Relaxed structures: I-42d ZnSiAs2(110) on Fm-3m KBr(100)

3 cells of ZnSiAs2(110) on 6 of KBr(100), with [1-11] along [001]; the film is strained by +2.5% and −3.0% in the plane and +0.3% along its normal. The learned potential PET-MAD placed the film on the substrate, for up to three pairs of terminations. DFT then relaxed up to 6 Å on each side of the interface, with the rest of the substrate held and the rest of the film rigid, and the same atoms of each slab alone.

The interface (72 As, 36 Br, 36 K, 36 Si and 36 Zn atoms), relaxed in r2SCAN+rVV10:
216
Lattice="4.6282 4.6282 0 -13.8845 13.8845 0 0 0 56" pbc="T T F"
K -2.313 2.314 7.012
K 2.315 2.314 7.012
Br 0 4.626 6.995
Br 4.628 4.626 6.995
K -6.941 6.942 7.012
K -2.313 6.942 7.012
Br -4.628 9.254 6.995
Br 0 9.254 6.995
K -11.569 11.57 7.012
K -6.941 11.57 7.012
Br -9.256 13.882 6.995
Br -4.628 13.882 6.995
Br 2.309 2.313 10.276
K -4.617 4.636 10.266
K 0.012 4.636 10.266
Br -2.319 6.941 10.276
Br 2.309 6.941 10.276
K -9.245 9.264 10.266
K -4.617 9.264 10.266
Br -6.947 11.569 10.276
Br -2.319 11.569 10.276
K -13.873 13.893 10.266
K -9.245 13.893 10.266
Br -6.947 16.198 10.276
Br 0 0 13.546
K -2.314 2.314 13.546
K 2.314 2.314 13.546
Br -4.628 4.628 13.546
Br 0 4.628 13.546
K -6.942 6.942 13.546
K -2.314 6.942 13.546
Br -9.256 9.256 13.546
Br -4.628 9.256 13.546
K -11.57 11.57 13.546
K -6.942 11.57 13.546
Br -9.256 13.884 13.546
K 0 0 16.819
Br -2.314 2.314 16.819
Br 2.314 2.314 16.819
K -4.628 4.628 16.819
K 0 4.628 16.819
Br -6.942 6.942 16.819
Br -2.314 6.942 16.819
K -9.256 9.256 16.819
K -4.628 9.256 16.819
Br -11.57 11.57 16.819
Br -6.942 11.57 16.819
K -9.256 13.884 16.819
Br -4.58 4.625 20.036
K -2.308 11.506 20.026
K -6.951 16.168 20.021
K -2.238 2.374 20.086
Br 0.081 4.685 20.095
K -2.301 6.973 20.058
Br -4.682 9.248 20.081
K -6.988 11.502 20.102
Br -4.716 13.855 20.111
K 2.345 2.38 20.177
Br -13.78 13.879 20.209
Br -9.28 13.869 20.289
Br -2.328 7.05 23.215
Br -2.254 11.326 23.166
Br -2.178 2.535 23.288
K -4.535 4.637 23.329
Br -7.115 11.424 23.316
K -4.457 13.436 23.344
K 0.107 4.871 23.425
K -4.715 9.153 23.445
Br -11.403 16.32 23.45
K -0.038 0.287 23.574
K -9.364 13.789 23.709
Br -6.484 15.291 24.858
As -4.719 11.832 26.434
As -1.619 5.677 26.461
As -12.469 13.472 26.538
As 2.035 4.96 26.797
As -5.628 6.565 26.757
As -8.775 12.663 26.783
Si -10.956 11.781 26.955
Zn -6.885 11.145 27.212
Zn -3.763 5.006 27.296
Si -3.155 10.446 27.265
Zn -9.964 17.292 27.254
Si -0.113 4.251 27.357
Zn -1.598 6.822 28.697
Zn -4.726 13.014 28.683
Zn -12.418 14.525 28.717
As -6.426 14.817 28.704
As -0.223 2.461 28.796
Si 2.26 6.163 28.813
Si -5.436 7.723 28.806
As -3.283 8.664 28.75
Si -8.553 13.845 28.791
As 0.579 7.856 28.89
As -7.142 9.392 28.867
As -10.229 15.547 28.89
As 2.146 4.792 30.747
As -5.563 6.349 30.741
As -8.669 12.499 30.745
Zn -0.073 3.858 30.828
Si -3.945 4.599 30.807
As -1.827 5.587 30.824
Zn -3.155 10.033 30.822
Si -7.037 10.766 30.795
Zn -10.88 11.523 30.766
As -4.915 11.756 30.811
As -12.617 13.285 30.831
Si -10.106 16.929 30.798
As 0.496 7.88 32.721
As -7.218 9.423 32.721
As -10.303 15.594 32.721
As -0.184 2.464 32.821
Zn 2.228 6.136 32.773
Si -1.619 6.906 32.778
Zn -5.485 7.678 32.773
As -3.27 8.635 32.821
Si -4.705 13.077 32.778
Zn -8.571 13.849 32.773
Si -12.418 14.62 32.778
As -6.355 14.806 32.821
As -1.726 5.549 34.706
As -4.812 11.72 34.706
As -12.525 13.263 34.706
Si -0.076 3.821 34.751
Zn -3.941 4.592 34.753
As 2.039 4.795 34.807
As -5.675 6.338 34.807
Si -3.162 9.992 34.751
Zn -7.026 10.763 34.753
Si -10.875 11.534 34.751
As -8.761 12.509 34.807
Zn -10.112 16.934 34.753
As -0.275 2.481 36.685
Si 2.238 6.135 36.742
Zn -1.628 6.907 36.738
Si -5.476 7.678 36.742
As -3.361 8.652 36.685
Zn -4.714 13.078 36.738
Si -8.561 13.849 36.742
Zn -12.427 14.62 36.738
As -6.446 14.823 36.685
As 0.587 7.864 36.786
As -7.127 9.406 36.786
As -10.212 15.577 36.786
Zn -0.084 3.821 38.718
Si -3.933 4.592 38.716
As 2.131 4.778 38.671
As -5.583 6.321 38.671
Zn -3.169 9.992 38.718
Si -7.018 10.763 38.716
Zn -10.883 11.534 38.718
As -8.668 12.491 38.671
Si -10.104 16.934 38.716
As -1.818 5.567 38.772
As -4.904 11.738 38.772
As -12.617 13.28 38.772
Zn 2.228 6.136 40.703
Si -1.619 6.906 40.707
Zn -5.485 7.678 40.703
As 0.496 7.88 40.65
As -7.218 9.423 40.65
Si -4.705 13.077 40.707
Zn -8.571 13.849 40.703
Si -12.418 14.62 40.707
As -10.303 15.594 40.65
As -0.184 2.464 40.751
As -3.27 8.635 40.751
As -6.355 14.806 40.751
As -1.726 5.549 42.636
As -4.812 11.72 42.636
As -12.525 13.263 42.636
Si -0.076 3.821 42.681
Zn -3.941 4.592 42.683
As 2.039 4.795 42.737
As -5.675 6.338 42.737
Si -3.162 9.992 42.681
Zn -7.026 10.763 42.683
Si -10.875 11.534 42.681
As -8.761 12.509 42.737
Zn -10.112 16.934 42.683
As -0.276 2.487 44.636
Zn -1.613 6.919 44.643
As -3.362 8.658 44.636
Zn -4.699 13.09 44.643
Zn -12.412 14.633 44.643
As -6.447 14.829 44.636
Si 2.226 6.141 44.657
Si -5.487 7.684 44.657
As 0.594 7.888 44.711
As -7.119 9.431 44.711
Si -8.573 13.854 44.657
As -10.205 15.602 44.711
As 2.113 4.756 46.565
As -5.601 6.299 46.565
As -8.686 12.47 46.565
Si -3.896 4.623 46.668
As -1.755 5.572 46.703
Si -6.981 10.794 46.668
As -4.84 11.742 46.703
As -12.554 13.285 46.703
Si -10.067 16.965 46.668
Zn -0.068 3.725 46.769
Zn -3.153 9.896 46.769
Zn -10.867 11.439 46.769
Zn 2.366 6.507 48.191
Si -1.644 7.359 48.196
Zn -5.348 8.05 48.191
Si -4.729 13.53 48.196
Zn -8.433 14.221 48.191
Si -12.443 15.073 48.196
As 0.511 8.083 48.706
As -7.202 9.626 48.706
As -10.288 15.797 48.706
As -0.119 2.593 49.002
As -3.204 8.764 49.002
As -6.29 14.934 49.002

The strained slab of I-42d ZnSiAs2(110) alone (72 As, 36 Si and 36 Zn atoms), relaxed in r2SCAN+rVV10:
144
Lattice="4.6282 4.6282 0 -13.8845 13.8845 0 0 0 35.84" pbc="T T F"
As -1.647 5.692 6.621
As -4.732 11.863 6.62
As -12.445 13.405 6.621
As 2.051 5 6.955
As -5.662 6.543 6.954
As -8.748 12.713 6.955
Si -0.109 4.28 7.473
Zn -3.785 4.994 7.464
Si -3.193 10.451 7.473
Zn -6.87 11.165 7.463
Si -10.908 11.993 7.473
Zn -9.956 17.336 7.464
As -0.207 2.478 8.935
Zn -1.598 6.808 8.871
As -3.293 8.649 8.935
Zn -4.683 12.978 8.871
Zn -12.397 14.521 8.871
As -6.378 14.819 8.935
Si 2.272 6.166 8.988
Si -5.441 7.708 8.988
Si -8.527 13.879 8.988
As 0.582 7.85 9.079
As -7.131 9.393 9.079
As -10.216 15.563 9.079
As 2.153 4.802 10.932
As -5.561 6.345 10.932
As -8.647 12.516 10.932
Zn -0.062 3.847 11.001
Si -3.94 4.596 10.993
As -1.821 5.582 11.011
Zn -3.148 10.018 11.001
Si -7.026 10.766 10.993
Zn -10.861 11.56 11
As -4.906 11.753 11.011
As -12.62 13.295 11.011
Si -10.111 16.937 10.993
As 0.502 7.883 12.912
As -7.211 9.425 12.912
As -10.297 15.596 12.912
As -0.178 2.466 13.012
Zn 2.235 6.138 12.964
Si -1.613 6.909 12.969
Zn -5.479 7.68 12.964
As -3.264 8.637 13.012
Si -4.698 13.079 12.969
Zn -8.564 13.851 12.964
Si -12.412 14.622 12.969
As -6.349 14.808 13.012
Si -0.07 3.823 14.943
Zn -3.934 4.594 14.944
As -1.72 5.551 14.897
Si -3.155 9.994 14.943
Zn -7.02 10.765 14.944
Si -10.869 11.536 14.943
As -4.805 11.722 14.897
As -12.519 13.265 14.897
Zn -10.105 16.936 14.944
As 2.045 4.798 14.998
As -5.669 6.34 14.998
As -8.754 12.511 14.998
As -0.269 2.483 16.877
Si 2.244 6.137 16.934
Zn -1.622 6.909 16.929
Si -5.47 7.68 16.934
As -3.355 8.654 16.877
Zn -4.708 13.08 16.929
Si -8.555 13.851 16.934
Zn -12.421 14.623 16.929
As -6.44 14.825 16.877
As 0.593 7.866 16.977
As -7.12 9.409 16.977
As -10.206 15.579 16.977
Zn -0.078 3.823 18.909
Si -3.927 4.594 18.908
As 2.137 4.78 18.862
As -5.577 6.323 18.862
Zn -3.163 9.994 18.909
Si -7.012 10.765 18.908
Zn -10.877 11.536 18.909
As -8.662 12.493 18.862
Si -10.098 16.936 18.908
As -1.812 5.569 18.963
As -4.898 11.74 18.963
As -12.611 13.283 18.963
As 0.502 7.883 20.842
As -7.211 9.425 20.842
As -10.297 15.596 20.842
As -0.178 2.466 20.942
Zn 2.235 6.138 20.894
Si -1.613 6.909 20.899
Zn -5.479 7.68 20.894
As -3.264 8.637 20.942
Si -4.698 13.079 20.899
Zn -8.564 13.851 20.894
Si -12.412 14.622 20.899
As -6.349 14.808 20.942
As -1.72 5.551 22.827
As -4.805 11.722 22.827
As -12.519 13.265 22.827
Si -0.07 3.823 22.873
Zn -3.934 4.594 22.874
As 2.045 4.798 22.928
As -5.669 6.34 22.928
Si -3.155 9.994 22.873
Zn -7.02 10.765 22.874
Si -10.869 11.536 22.873
As -8.754 12.511 22.928
Zn -10.105 16.936 22.874
As -0.27 2.489 24.827
Si 2.232 6.143 24.849
Zn -1.607 6.921 24.834
Si -5.481 7.686 24.849
As -3.355 8.66 24.827
Zn -4.693 13.092 24.834
Si -8.567 13.857 24.849
Zn -12.406 14.635 24.834
As -6.441 14.831 24.827
As 0.6 7.891 24.902
As -7.113 9.433 24.902
As -10.198 15.604 24.902
As 2.119 4.758 26.757
As -5.595 6.301 26.757
As -8.68 12.472 26.757
Si -3.89 4.625 26.859
As -1.748 5.574 26.894
Si -6.975 10.796 26.859
As -4.834 11.745 26.894
As -12.547 13.287 26.894
Si -10.061 16.967 26.859
Zn -0.062 3.727 26.96
Zn -3.147 9.898 26.96
Zn -10.861 11.441 26.96
Zn 2.372 6.509 28.382
Si -1.638 7.361 28.387
Zn -5.341 8.052 28.382
Si -4.723 13.532 28.387
Zn -8.427 14.223 28.382
Si -12.437 15.075 28.387
As 0.517 8.085 28.897
As -7.196 9.628 28.897
As -10.282 15.799 28.897
As -0.113 2.595 29.193
As -3.198 8.766 29.193
As -6.284 14.937 29.193
